Relaxed structures from a DFT study of an adlayer of CH3 on Si-terminated Mo5Si3(110)

They can include metastable forms and reference structures, such as a clean host or a free molecule. Learned potentials proposed many of the starting structures, and made any amorphous part.

A slab (C11H33Mo30Si24), relaxed in rev-vdW-DF2 with the first 21 atoms held:
98
Lattice="10.0396 0 0 -0.743 10.012 0 0 0 22.5" pbc="T T F"
Si 9.141 0.834 6
Si 7.344 2.503 6
Si 5.547 4.172 6
Si 3.75 5.84 6
Si 1.953 7.509 6
Si 0.156 9.178 6
Mo 6.842 0.161 7.01
Mo 1.4 1.508 7.01
Mo 3.248 3.498 7.01
Mo 7.846 4.845 7.01
Mo -0.346 6.835 7.01
Mo 4.251 8.183 7.01
Si 4.121 0.834 7.129
Si 0.527 4.172 7.129
Si 6.973 7.509 7.129
Mo 8.93 2.409 8.058
Mo 5.758 2.597 8.058
Mo 5.335 5.746 8.058
Mo 2.164 5.935 8.058
Mo 1.741 9.083 8.058
Mo 8.61 9.272 8.058
Si 7.488 0.841 9.349
Si 7.193 4.125 9.343
Si 0.324 7.535 9.341
Mo 5.009 0.014 9.444
Si 0.759 0.791 9.402
Mo 1.435 3.332 9.364
Si 3.925 4.182 9.387
Mo -0.354 4.987 9.389
Mo 7.864 6.695 9.429
Si 3.626 7.497 9.37
Mo 3.235 1.655 9.527
Mo 6.097 8.326 9.475
Mo 8.942 2.363 10.767
Mo 5.687 2.557 10.837
Mo 5.406 5.786 10.833
Mo 2.221 5.923 10.777
Mo 1.754 9.138 10.82
Mo 8.556 9.203 10.854
Mo 7.774 4.825 11.617
Mo -0.334 6.886 11.618
Mo 6.791 0.183 11.708
Si 0.448 4.25 11.676
Mo 4.253 8.239 11.749
Mo 1.268 1.659 11.801
Mo 3.073 3.598 11.772
Si 4.069 0.864 11.983
Si 7.024 7.442 12.062
Si 7.434 2.58 12.833
Si 1.916 7.418 12.825
Si 9.02 0.689 12.907
Si 5.389 4.005 12.881
Si 3.915 5.951 12.894
Si 0.239 9.278 12.872
C 9.555 5.119 13.187
H 8.483 4.857 13.436
H -0.362 6.212 13.464
C 5.374 9.348 13.58
H 1.219 2.284 13.747
C 2.072 3.064 13.688
H 4.56 8.541 13.677
C 3.739 0.736 13.876
C 7.326 7.088 13.992
H 2.7 0.966 14.056
H 1.577 3.958 14.08
H -0.005 4.66 14.06
H 7.248 6.003 14.136
H 6.197 8.907 14.117
H 5.727 0.157 14.181
H 3.127 9.713 14.193
H 8.346 7.399 14.256
H 4.345 1.388 14.507
H 2.77 2.722 14.454
H 9.095 2.898 14.711
C 8.005 3.021 14.664
H 1.762 5.744 14.706
C 1.554 6.819 14.655
H 6.649 7.528 14.732
C 8.667 0.33 14.784
C 5.26 3.601 14.775
C 4.291 6.256 14.779
C 0.494 9.409 14.804
H 7.771 4.063 14.905
H 0.504 6.969 14.919
H 7.625 0.57 14.998
H 5.587 2.573 14.953
H 5.351 6.084 14.957
H 4.087 7.301 15.039
H 8.052 9.275 14.973
H 1.092 0.438 15.11
H 4.211 3.678 15.078
H 1.512 9.139 15.08
H 5.848 4.249 15.432
H 2.154 7.309 15.426
H -0.187 8.782 15.388
H 9.298 0.881 15.487
H 7.562 2.41 15.453
H 3.724 5.615 15.461

A slab (C11H33Mo30Si24), relaxed in rev-vdW-DF2 with the first 21 atoms held:
98
Lattice="10.0396 0 0 -0.743 10.012 0 0 0 22.5" pbc="T T F"
Si 9.141 0.834 6
Si 7.344 2.503 6
Si 5.547 4.172 6
Si 3.75 5.84 6
Si 1.953 7.509 6
Si 0.156 9.178 6
Mo 6.842 0.161 7.01
Mo 1.4 1.508 7.01
Mo 3.248 3.498 7.01
Mo 7.846 4.845 7.01
Mo -0.346 6.835 7.01
Mo 4.251 8.183 7.01
Si 4.121 0.834 7.129
Si 0.527 4.172 7.129
Si 6.973 7.509 7.129
Mo 8.93 2.409 8.058
Mo 5.758 2.597 8.058
Mo 5.335 5.746 8.058
Mo 2.164 5.935 8.058
Mo 1.741 9.083 8.058
Mo 8.61 9.272 8.058
Mo 7.875 6.673 9.336
Mo 6.074 8.348 9.333
Si 0.767 0.824 9.379
Si 7.513 0.86 9.361
Mo 1.413 3.353 9.445
Si 7.194 4.132 9.402
Si 3.898 4.176 9.352
Si 0.318 7.527 9.386
Si 3.607 7.463 9.365
Mo 5.013 0.026 9.455
Mo 3.237 1.655 9.482
Mo -0.363 4.993 9.526
Mo 8.943 2.467 10.826
Mo 5.332 5.717 10.778
Mo 2.086 5.89 10.833
Mo 1.821 9.114 10.819
Mo 8.649 9.276 10.803
Mo 5.705 2.517 10.855
Si 6.942 7.534 11.525
Mo 6.857 0.118 11.673
Mo 3.174 3.547 11.707
Mo 4.264 8.201 11.677
Mo 1.378 1.573 11.76
Mo 7.718 4.962 11.793
Mo -0.513 6.919 11.762
Si 4.129 0.797 12.033
Si 0.454 4.215 11.994
Si 9.088 0.719 12.87
Si 7.398 2.553 12.87
Si 5.417 4.028 12.903
Si 3.87 5.952 12.858
Si 1.811 7.334 12.867
Si 0.328 9.278 12.891
H 4.872 8.175 13.502
C 5.755 8.901 13.459
C 2.471 2.768 13.585
H 1.687 1.93 13.698
H 7.625 5.642 13.722
C 8.471 6.431 13.671
H 6.557 8.248 13.817
C 0.064 4.088 13.878
C 4.221 0.498 13.953
H 9.054 4.306 14.019
H 7.943 7.32 14.031
H 3.314 2.382 14.133
H 3.53 9.429 14.115
H 0.195 3.053 14.196
H 2.051 3.593 14.16
H 5.503 9.551 14.299
H 5.125 0.961 14.362
H 3.372 0.839 14.537
H 0.63 4.745 14.54
H 9.147 6.11 14.467
C 8.788 0.179 14.711
H 5.538 6.331 14.71
C 4.441 6.398 14.689
C 1.679 6.861 14.746
C 7.631 2.72 14.8
C 5.06 3.713 14.788
H 8.218 9.112 14.779
C 0.677 9.489 14.793
H 2.014 5.826 14.872
H 4.168 7.429 14.931
H 7.747 0.356 14.976
H 5.176 2.653 15.016
H 4.021 3.969 14.992
H 0.629 6.92 15.048
H 1.712 9.242 15.01
H 1.27 0.525 15.078
H 8.646 2.457 15.087
H 7.48 3.763 15.096
H 6.948 2.094 15.384
H 2.261 7.477 15.435
H 0.045 8.862 15.43
H 9.413 0.674 15.458
H 5.694 4.28 15.474
H 4.035 5.772 15.485

A slab (C11H33Mo30Si24), relaxed in rev-vdW-DF2 with the first 21 atoms held:
98
Lattice="10.0396 0 0 -0.743 10.012 0 0 0 22.5" pbc="T T F"
Si 9.141 0.834 6
Si 7.344 2.503 6
Si 5.547 4.172 6
Si 3.75 5.84 6
Si 1.953 7.509 6
Si 0.156 9.178 6
Mo 6.842 0.161 7.01
Mo 1.4 1.508 7.01
Mo 3.248 3.498 7.01
Mo 7.846 4.845 7.01
Mo -0.346 6.835 7.01
Mo 4.251 8.183 7.01
Si 4.121 0.834 7.129
Si 0.527 4.172 7.129
Si 6.973 7.509 7.129
Mo 8.93 2.409 8.058
Mo 5.758 2.597 8.058
Mo 5.335 5.746 8.058
Mo 2.164 5.935 8.058
Mo 1.741 9.083 8.058
Mo 8.61 9.272 8.058
Si 0.747 0.787 9.343
Si 3.92 4.197 9.341
Si 0.3 7.515 9.349
Si 7.519 0.845 9.386
Mo 3.24 1.65 9.389
Mo 1.42 3.358 9.429
Si 7.22 4.16 9.37
Mo 7.861 6.689 9.445
Si 3.61 7.466 9.401
Mo 4.287 10.008 9.364
Mo -0.347 4.988 9.476
Mo 6.086 8.33 9.527
Mo 9.002 2.449 10.833
Mo 5.816 2.586 10.777
Mo 5.349 5.802 10.818
Mo 1.754 9.038 10.766
Mo 8.537 9.231 10.837
Mo 2.113 5.866 10.854
Mo 1.332 1.488 11.616
Mo 3.261 3.55 11.618
Si 4.043 0.912 11.675
Mo 7.848 4.903 11.749
Mo -0.396 6.858 11.708
Mo 6.669 0.261 11.771
Mo 4.121 8.334 11.801
Si 6.92 7.539 11.984
Si 0.581 4.105 12.062
Si 5.512 4.081 12.825
Si 0.247 9.255 12.832
Si 8.984 0.668 12.88
Si 7.512 2.615 12.894
Si 3.835 5.941 12.872
Si 1.833 7.365 12.907
C 3.11 1.783 13.188
H 2.038 1.522 13.438
H 3.232 2.876 13.465
C 8.97 6.012 13.581
H 8.157 5.204 13.678
H 4.072 8.959 13.748
C 4.925 9.74 13.688
C 6.593 7.412 13.877
C 0.884 3.754 13.993
H 5.172 0.622 14.079
H 3.592 1.323 14.06
H 0.808 2.669 14.14
H -0.245 5.572 14.116
H 5.554 7.643 14.06
H 6.725 6.378 14.196
H 8.58 6.832 14.182
H 1.905 4.066 14.254
H 7.2 8.066 14.505
H 5.623 9.399 14.455
H 5.362 2.405 14.704
C 5.152 3.48 14.653
H 0.209 4.196 14.732
H 1.907 9.575 14.71
C 0.817 9.697 14.663
C 8.856 0.265 14.774
C 7.891 2.921 14.777
C 4.091 6.07 14.803
C 1.482 7.007 14.785
H 1.325 0.727 14.905
H 4.102 3.629 14.919
H 8.951 2.749 14.953
H 7.686 3.965 15.038
H 1.611 5.94 14.976
H 0.44 7.246 14.998
H 8.44 9.249 14.951
H 7.807 0.341 15.077
H 5.109 5.8 15.078
H 3.946 7.11 15.111
H 9.443 0.913 15.43
H 5.752 3.97 15.425
H 3.41 5.442 15.387
H 7.326 2.279 15.461
H 2.113 7.56 15.486
H 0.375 9.085 15.451

A slab (C11H33Mo30Si24), relaxed in rev-vdW-DF2 with the first 21 atoms held:
98
Lattice="10.0396 0 0 -0.743 10.012 0 0 0 22.5" pbc="T T F"
Si 9.141 0.834 6
Si 7.344 2.503 6
Si 5.547 4.172 6
Si 3.75 5.84 6
Si 1.953 7.509 6
Si 0.156 9.178 6
Mo 6.842 0.161 7.01
Mo 1.4 1.508 7.01
Mo 3.248 3.498 7.01
Mo 7.846 4.845 7.01
Mo -0.346 6.835 7.01
Mo 4.251 8.183 7.01
Si 4.121 0.834 7.129
Si 0.527 4.172 7.129
Si 6.973 7.509 7.129
Mo 8.93 2.409 8.058
Mo 5.758 2.597 8.058
Mo 5.335 5.746 8.058
Mo 2.164 5.935 8.058
Mo 1.741 9.083 8.058
Mo 8.61 9.272 8.058
Si 0.732 0.818 9.363
Si 7.457 0.858 9.36
Mo 3.221 1.672 9.35
Si 3.905 4.194 9.433
Si 7.189 4.181 9.372
Mo -0.369 5.014 9.37
Si 0.299 7.529 9.392
Si 3.59 7.491 9.37
Mo 4.258 10.01 9.37
Mo 1.434 3.373 9.451
Mo 7.864 6.696 9.516
Mo 6.085 8.326 9.467
Mo 8.905 2.404 10.77
Mo 5.775 2.617 10.803
Mo 2.184 5.909 10.815
Mo 1.721 9.103 10.822
Mo 8.552 9.206 10.818
Mo 5.404 5.823 10.853
Si 4.095 0.842 11.585
Mo 6.836 0.168 11.733
Mo 1.403 1.42 11.664
Si 0.548 4.111 11.704
Mo 4.283 8.229 11.707
Mo 7.97 4.783 11.764
Mo -0.26 6.709 11.783
Mo 3.448 3.376 11.877
Si 7.017 7.497 12.031
Si 9.181 0.902 12.835
Si 7.266 2.469 12.899
Si 5.712 4.398 12.946
Si 3.664 5.788 12.877
Si 2.053 7.669 12.882
Si 0 9.031 12.897
C 1.375 3.321 13.226
H 1.352 2.214 13.47
H 2.408 3.695 13.486
C 4.729 9.385 13.538
H 6.318 0.149 13.617
C 8.956 5.378 13.663
H -0.256 6.184 13.724
C 3.823 2.258 13.932
C 6.988 7.689 13.941
H 3.878 9.946 13.923
H 4.758 1.714 13.979
H 3.02 1.521 14.101
H 0.875 3.69 14.134
H 9.457 4.515 14.114
H 6.983 8.755 14.178
H 6.081 7.236 14.341
H 5.032 8.686 14.318
H 8.224 5.726 14.391
H 7.837 7.256 14.458
C 9.623 1.419 14.677
C 3.081 5.515 14.726
C 2.356 8.204 14.726
C 6.972 2.175 14.809
H 9.455 2.496 14.782
H 3.811 2.937 14.796
C 5.843 4.78 14.843
H 1.992 5.66 14.757
C -0.351 8.783 14.799
H 2.189 9.286 14.788
H 0.642 1.224 14.875
H 3.283 4.491 15.047
H -0.215 7.723 15.042
H 3.4 8.023 14.978
H 8.66 9.039 15.037
H 7.18 1.13 15.059
H 5.938 2.362 15.088
H 6.891 4.7 15.148
H 5.516 5.796 15.066
H 7.601 2.812 15.44
H 9.045 0.918 15.457
H 5.258 4.108 15.477
H 3.536 6.174 15.468
H 1.735 7.704 15.471
H 0.298 9.37 15.453

A slab (C12H36Mo30Si24), relaxed in rev-vdW-DF2 with the first 21 atoms held:
102
Lattice="10.0396 0 0 -0.743 10.012 0 0 0 22.5" pbc="T T F"
Si 9.141 0.834 6
Si 7.344 2.503 6
Si 5.547 4.172 6
Si 3.75 5.84 6
Si 1.953 7.509 6
Si 0.156 9.178 6
Mo 6.842 0.161 7.01
Mo 1.4 1.508 7.01
Mo 3.248 3.498 7.01
Mo 7.846 4.845 7.01
Mo -0.346 6.835 7.01
Mo 4.251 8.183 7.01
Si 4.121 0.834 7.129
Si 0.527 4.172 7.129
Si 6.973 7.509 7.129
Mo 8.93 2.409 8.058
Mo 5.758 2.597 8.058
Mo 5.335 5.746 8.058
Mo 2.164 5.935 8.058
Mo 1.741 9.083 8.058
Mo 8.61 9.272 8.058
Mo 3.216 1.679 9.346
Si 3.913 4.219 9.348
Si 7.223 4.187 9.347
Si 3.575 7.491 9.345
Mo 4.998 0.024 9.392
Si 0.733 0.83 9.408
Si 7.517 0.854 9.357
Si 0.268 7.536 9.359
Mo 6.064 8.315 9.443
Mo 1.411 3.346 9.496
Mo -0.353 4.984 9.463
Mo 7.847 6.695 9.478
Mo 5.796 2.639 10.686
Mo 2.131 5.892 10.799
Mo 1.678 9.101 10.788
Mo 8.53 9.248 10.839
Mo 9.036 2.435 10.855
Mo 5.388 5.77 10.901
Mo 3.354 3.41 11.594
Mo 4.235 8.194 11.618
Mo 6.886 0.284 11.674
Si 4.142 0.798 11.669
Mo 7.817 4.814 11.747
Mo -0.319 6.713 11.719
Mo 1.545 1.352 11.857
Si 0.659 4.085 12.028
Si 6.916 7.595 11.987
Si 3.68 5.837 12.818
Si 2.009 7.632 12.83
Si 9.249 0.925 12.917
Si 7.328 2.544 12.886
Si -0.064 8.935 12.898
C 4.373 9.959 13.209
Si 5.778 4.553 13.301
H 6.155 0.301 13.515
H 3.419 3.143 13.484
H 4.306 8.864 13.48
H 4.916 2.148 13.599
C 8.616 5.686 13.553
H 9.568 6.336 13.595
C 4.523 3.139 13.766
C 6.607 8.014 13.883
H 4.536 0.364 14.044
C 2.15 1.309 14.042
C 0.858 4.123 13.951
H 6.712 9.1 14.011
H 7.915 6.271 14.127
H 1.856 3.781 14.205
H 8.921 4.843 14.173
H 5.59 7.719 14.165
H 3.218 1.379 14.251
H 0.765 5.131 14.355
H 1.829 0.4 14.539
H 0.142 3.469 14.458
H 1.677 2.116 14.601
H 7.281 7.57 14.617
C 3.35 5.64 14.731
C 2.408 8.196 14.661
H 2.228 9.267 14.743
C 9.38 1.056 14.839
C 7.001 2.334 14.822
H 4.331 3.206 14.848
C -0.363 8.501 14.785
H -0.131 7.444 14.947
H 3.465 8.032 14.882
H 2.323 5.917 14.954
H 8.628 8.653 15.03
H 7.005 1.276 15.101
H 9.306 2.098 15.145
H 3.471 4.627 15.105
C 6.157 5.133 15.138
H 0.309 0.727 15.184
H 6.049 2.725 15.157
H 6.026 6.199 15.332
H 4.008 6.284 15.316
H 8.624 0.483 15.383
H 7.752 2.85 15.426
H 7.188 4.879 15.406
H 1.835 7.696 15.443
H 0.222 9.071 15.511
H 5.5 4.596 15.834

A slab (C12H36Mo30Si24), relaxed in rev-vdW-DF2 with the first 21 atoms held:
102
Lattice="10.0396 0 0 -0.743 10.012 0 0 0 22.5" pbc="T T F"
Si 9.141 0.834 6
Si 7.344 2.503 6
Si 5.547 4.172 6
Si 3.75 5.84 6
Si 1.953 7.509 6
Si 0.156 9.178 6
Mo 6.842 0.161 7.01
Mo 1.4 1.508 7.01
Mo 3.248 3.498 7.01
Mo 7.846 4.845 7.01
Mo -0.346 6.835 7.01
Mo 4.251 8.183 7.01
Si 4.121 0.834 7.129
Si 0.527 4.172 7.129
Si 6.973 7.509 7.129
Mo 8.93 2.409 8.058
Mo 5.758 2.597 8.058
Mo 5.335 5.746 8.058
Mo 2.164 5.935 8.058
Mo 1.741 9.083 8.058
Mo 8.61 9.272 8.058
Mo 3.211 1.672 9.317
Si 3.926 4.207 9.343
Si 7.217 4.193 9.344
Mo 4.266 10.008 9.339
Si 0.742 0.82 9.407
Si 7.506 0.856 9.38
Si 0.281 7.533 9.37
Si 3.588 7.484 9.375
Mo 1.411 3.346 9.497
Mo -0.354 4.982 9.459
Mo 7.857 6.69 9.479
Mo 6.067 8.316 9.477
Mo 5.816 2.63 10.684
Mo 2.127 5.884 10.812
Mo 1.703 9.084 10.818
Mo 8.518 9.253 10.824
Mo 9.04 2.437 10.861
Mo 5.38 5.781 10.9
Si 4.107 0.88 11.519
Mo 3.34 3.458 11.588
Mo 6.779 0.241 11.735
Mo 7.831 4.778 11.738
Mo -0.312 6.705 11.728
Mo 4.223 8.293 11.705
Mo 1.533 1.36 11.836
Si 0.675 4.071 12.05
Si 6.958 7.555 11.967
Si 3.709 5.897 12.831
Si 9.214 0.919 12.896
Si 7.292 2.502 12.912
Si 2.012 7.656 12.891
Si -0.089 8.936 12.897
Si 5.763 4.493 13.282
H 3.401 3.053 13.446
C 8.665 5.584 13.544
C 4.558 9.559 13.519
H 6.126 0.352 13.574
H 4.889 2.082 13.595
H 9.56 6.312 13.611
C 4.5 3.082 13.743
H 4.419 0.125 13.807
C 6.759 7.876 13.856
C 2.185 1.273 14.002
C 0.953 4.142 13.968
H 6.79 8.959 14.018
H 9.018 4.74 14.133
H 7.916 6.089 14.13
H 3.26 1.23 14.172
H 1.972 3.834 14.179
H 5.783 7.492 14.153
H 0.859 5.163 14.341
H 4.823 8.964 14.397
H 1.796 0.402 14.516
H 0.289 3.491 14.544
H 7.506 7.455 14.522
H 1.813 2.131 14.564
C 3.447 5.665 14.746
C 2.298 8.145 14.746
C 9.399 1.151 14.802
H 4.291 3.167 14.821
C -0.433 8.576 14.788
C 6.953 2.262 14.853
H 2.12 9.212 14.866
H 9.29 2.21 15.03
H 2.423 5.912 15.008
H -0.283 7.507 14.97
H 3.347 7.983 14.981
H 8.576 8.814 15.032
H 0.345 0.874 15.145
H 6.988 1.197 15.099
H 3.609 4.655 15.107
C 6.19 5.037 15.127
H 5.98 2.608 15.176
H 6.102 6.101 15.345
H 4.109 6.325 15.311
H 8.674 0.598 15.402
H 7.217 4.743 15.366
H 7.676 2.785 15.484
H 1.698 7.605 15.482
H 0.192 9.117 15.502
H 5.534 4.508 15.828

A slab (C12H36Mo30Si24), relaxed in rev-vdW-DF2 with the first 21 atoms held:
102
Lattice="10.0396 0 0 -0.743 10.012 0 0 0 22.5" pbc="T T F"
Si 9.141 0.834 6
Si 7.344 2.503 6
Si 5.547 4.172 6
Si 3.75 5.84 6
Si 1.953 7.509 6
Si 0.156 9.178 6
Mo 6.842 0.161 7.01
Mo 1.4 1.508 7.01
Mo 3.248 3.498 7.01
Mo 7.846 4.845 7.01
Mo -0.346 6.835 7.01
Mo 4.251 8.183 7.01
Si 4.121 0.834 7.129
Si 0.527 4.172 7.129
Si 6.973 7.509 7.129
Mo 8.93 2.409 8.058
Mo 5.758 2.597 8.058
Mo 5.335 5.746 8.058
Mo 2.164 5.935 8.058
Mo 1.741 9.083 8.058
Mo 8.61 9.272 8.058
Si 7.227 4.186 9.348
Mo 4.995 0.025 9.407
Si 0.756 0.824 9.403
Si 7.516 0.847 9.365
Mo 3.218 1.676 9.353
Si 3.904 4.208 9.356
Mo 7.852 6.686 9.429
Si 0.269 7.55 9.354
Si 3.579 7.498 9.359
Mo 1.415 3.349 9.513
Mo -0.349 4.991 9.457
Mo 6.074 8.324 9.455
Mo 5.808 2.649 10.701
Mo 9.039 2.434 10.82
Mo 2.106 5.889 10.797
Mo 1.697 9.09 10.812
Mo 8.568 9.254 10.805
Mo 5.336 5.774 10.856
Mo 3.36 3.383 11.604
Mo 4.238 8.201 11.641
Mo 6.824 0.352 11.695
Si 4.099 0.844 11.675
Mo 7.797 4.907 11.726
Mo -0.294 6.734 11.712
Si 6.976 7.563 11.848
Mo 1.48 1.329 11.895
Si 0.613 4.1 12.006
Si 3.593 5.72 12.815
Si 9.134 0.826 12.87
Si 7.453 2.683 12.852
Si 2.076 7.617 12.865
Si 0.009 8.97 12.888
C 5.041 0.074 13.26
Si 5.794 4.761 13.339
H 3.772 2.989 13.525
H 6.055 0.449 13.6
C 8.654 5.792 13.551
H -0.346 6.288 13.602
C 6.502 8.074 13.646
H 4.204 9.019 13.557
H 5.349 2.259 13.771
H 6.545 9.16 13.75
C 4.81 3.186 13.917
C 0.668 3.832 13.909
H 5.489 7.735 13.889
H 4.377 0.571 13.986
C 2.02 1.276 14.117
H 8.027 6.474 14.106
H -0.082 3.082 14.163
H 1.63 3.427 14.185
H 8.851 4.93 14.186
H 2.454 0.311 14.363
H 7.15 7.698 14.444
H 2.741 2.019 14.473
H 0.508 4.72 14.523
C 3.042 5.373 14.659
C 2.596 8.054 14.735
C 8.783 0.565 14.76
H 1.141 1.385 14.759
C 7.514 2.96 14.796
H 2 5.672 14.757
C -0.168 8.432 14.756
H 3.084 4.319 14.918
H 0.422 7.535 14.929
H 3.671 7.872 14.856
H 8.846 8.108 14.939
H 7.751 0.819 14.992
H 4.601 3.273 14.995
H 7.282 3.999 15.009
H 2.419 9.107 14.96
H 8.135 9.538 15.026
C 5.949 5.578 15.142
H 8.502 2.799 15.228
H 5.392 6.508 15.277
H 9.443 1.133 15.429
H 6.797 2.351 15.362
H 6.979 5.795 15.448
H 3.621 5.919 15.4
H 2.096 7.484 15.518
H 0.112 9.191 15.495
H 5.544 4.851 15.86

A slab (C12H36Mo30Si24), relaxed in rev-vdW-DF2 with the first 21 atoms held:
102
Lattice="10.0396 0 0 -0.743 10.012 0 0 0 22.5" pbc="T T F"
Si 9.141 0.834 6
Si 7.344 2.503 6
Si 5.547 4.172 6
Si 3.75 5.84 6
Si 1.953 7.509 6
Si 0.156 9.178 6
Mo 6.842 0.161 7.01
Mo 1.4 1.508 7.01
Mo 3.248 3.498 7.01
Mo 7.846 4.845 7.01
Mo -0.346 6.835 7.01
Mo 4.251 8.183 7.01
Si 4.121 0.834 7.129
Si 0.527 4.172 7.129
Si 6.973 7.509 7.129
Mo 8.93 2.409 8.058
Mo 5.758 2.597 8.058
Mo 5.335 5.746 8.058
Mo 2.164 5.935 8.058
Mo 1.741 9.083 8.058
Mo 8.61 9.272 8.058
Si 0.277 7.552 9.341
Mo 4.994 0.024 9.407
Si 0.768 0.815 9.402
Si 7.52 0.837 9.358
Mo 3.222 1.679 9.357
Si 3.894 4.214 9.361
Si 7.23 4.192 9.359
Mo 7.858 6.688 9.421
Si 3.574 7.496 9.362
Mo 1.413 3.349 9.527
Mo -0.345 4.995 9.453
Mo 6.077 8.323 9.459
Mo 5.813 2.65 10.71
Mo 9.04 2.414 10.798
Mo 2.094 5.892 10.818
Mo 1.697 9.086 10.812
Mo 8.574 9.245 10.809
Mo 5.328 5.761 10.85
Mo 3.362 3.365 11.61
Mo 4.242 8.176 11.644
Mo 6.805 0.362 11.684
Si 4.096 0.835 11.676
Mo 7.823 4.908 11.75
Mo -0.317 6.789 11.689
Si 6.986 7.542 11.84
Mo 1.465 1.317 11.906
Si 0.581 4.122 12
Si 3.569 5.687 12.822
Si 9.091 0.784 12.861
Si 7.482 2.689 12.856
Si 2.075 7.609 12.867
Si 0.02 8.985 12.924
C 5.046 0.07 13.252
Si 5.766 4.722 13.311
H 3.832 2.85 13.508
C 8.9 6.055 13.546
H 4.186 9.016 13.544
H 6.07 0.425 13.585
H 8.349 5.056 13.641
C 6.439 8.01 13.624
H 5.418 7.654 13.821
H 6.473 9.087 13.768
H 5.425 2.237 13.86
C 4.83 3.14 13.937
C 0.586 3.697 13.883
H 4.409 0.575 13.995
H 0.074 2.742 13.973
C 2.046 1.27 14.121
H -0.239 5.852 14.127
H 8.302 6.759 14.107
H 1.6 3.536 14.214
H 2.624 0.374 14.341
H 7.052 7.593 14.428
H 2.643 2.11 14.488
H 0.119 4.386 14.592
C 8.69 0.506 14.744
C 2.993 5.317 14.655
H 1.934 5.575 14.733
C 2.609 8.018 14.737
H 1.168 1.234 14.775
C 7.642 3.014 14.793
C -0.132 8.522 14.806
H 3.075 4.261 14.904
H 3.687 7.849 14.854
H 7.687 0.862 14.972
H 4.584 3.275 15.001
H 7.558 4.082 14.982
H 0.444 7.619 14.986
H 8.888 8.228 15.046
H 2.412 9.066 14.976
H 7.93 9.465 14.969
C 5.972 5.536 15.101
H 8.617 2.734 15.187
H 7.003 5.835 15.328
H 5.35 6.416 15.28
H 9.396 0.98 15.441
H 6.874 2.517 15.401
H 3.546 5.869 15.412
H 2.115 7.429 15.51
H 0.185 9.298 15.511
H 5.681 4.774 15.838

A slab (C14H42Mo30Si24), relaxed in rev-vdW-DF2 with the first 21 atoms held:
110
Lattice="10.0396 0 0 -0.743 10.012 0 0 0 22.5" pbc="T T F"
Si 9.141 0.834 6
Si 7.344 2.503 6
Si 5.547 4.172 6
Si 3.75 5.84 6
Si 1.953 7.509 6
Si 0.156 9.178 6
Mo 6.842 0.161 7.01
Mo 1.4 1.508 7.01
Mo 3.248 3.498 7.01
Mo 7.846 4.845 7.01
Mo -0.346 6.835 7.01
Mo 4.251 8.183 7.01
Si 4.121 0.834 7.129
Si 0.527 4.172 7.129
Si 6.973 7.509 7.129
Mo 8.93 2.409 8.058
Mo 5.758 2.597 8.058
Mo 5.335 5.746 8.058
Mo 2.164 5.935 8.058
Mo 1.741 9.083 8.058
Mo 8.61 9.272 8.058
Si 7.484 0.806 9.322
Si 3.898 4.19 9.348
Si 3.613 7.545 9.306
Mo 3.198 1.651 9.43
Mo 1.394 3.34 9.426
Si 7.275 4.217 9.43
Mo -0.349 5.045 9.372
Mo 7.894 6.715 9.372
Si 0.302 7.574 9.388
Mo 6.069 8.322 9.391
Mo 4.977 0.017 9.466
Si 0.77 0.838 9.45
Mo 5.766 2.595 10.616
Mo 8.831 2.4 10.728
Mo 2.234 6.018 10.682
Mo 8.63 9.34 10.836
Mo 5.44 5.604 10.877
Mo 1.774 9.036 10.926
Mo 6.804 0.169 11.606
Mo 3.224 3.572 11.639
Si 0.456 4.224 11.604
Si 6.971 7.551 11.616
Mo 4.171 7.992 11.666
Si 4.007 0.889 11.798
Mo -0.247 6.871 11.753
Mo 7.974 4.934 11.921
Mo 1.327 1.418 12.011
Si 3.831 5.737 12.885
Si 0.138 9.201 12.979
Si 8.872 1.144 13.058
C 1.349 3.534 13.099
C 6.05 8.308 13.139
H 5.871 2.595 13.22
H 0.671 5.921 13.191
C 4.969 0.593 13.444
H 4.217 3.256 13.381
H 2.407 3.676 13.445
H 9.038 7.317 13.402
Si 2.382 7.901 13.381
H 4.977 8.032 13.431
H 6.262 9.37 13.41
H 6.06 0.853 13.464
H 0.932 2.546 13.492
Si 6.162 4.918 13.567
C 8.491 6.296 13.558
C 5.261 3.303 13.788
H 4.104 9.607 13.839
H 0.854 4.137 13.865
C 1.202 6.556 13.948
H 7.633 6.8 13.989
H 6.532 7.853 14.011
C 2.169 1.266 14.222
H 4.585 1.276 14.202
Si 8.322 3.326 14.187
H 2.902 2.071 14.349
H 1.774 5.759 14.395
H 9.011 5.843 14.401
H 2.659 0.342 14.505
C 8.365 0.271 14.745
H 0.516 6.885 14.72
H 5.117 2.955 14.814
C 3.555 5.242 14.831
H 7.776 9.206 14.751
H 7.301 0.451 14.929
C -0.003 8.962 14.921
H 1.376 1.456 14.959
H 2.685 4.589 14.988
H 4.37 4.663 15.238
H 9.29 8.21 15.21
C 3.05 8.358 15.21
C 6.299 5.772 15.344
H 4.122 8.117 15.293
H 0.309 4.724 15.354
H 5.815 6.757 15.416
H 0.937 8.678 15.384
H -0.279 9.902 15.386
H 3.443 6.113 15.477
H 2.943 9.396 15.545
H 8.899 0.695 15.601
H 6.454 1.979 15.57
C 9.593 3.959 15.555
C 7.243 2.717 15.724
H 7.341 5.891 15.667
H 0.084 3.071 15.939
H 2.522 7.728 15.943
H 5.811 5.159 16.109
H 6.815 3.58 16.244
H 7.968 2.271 16.418
H 8.984 4.349 16.387
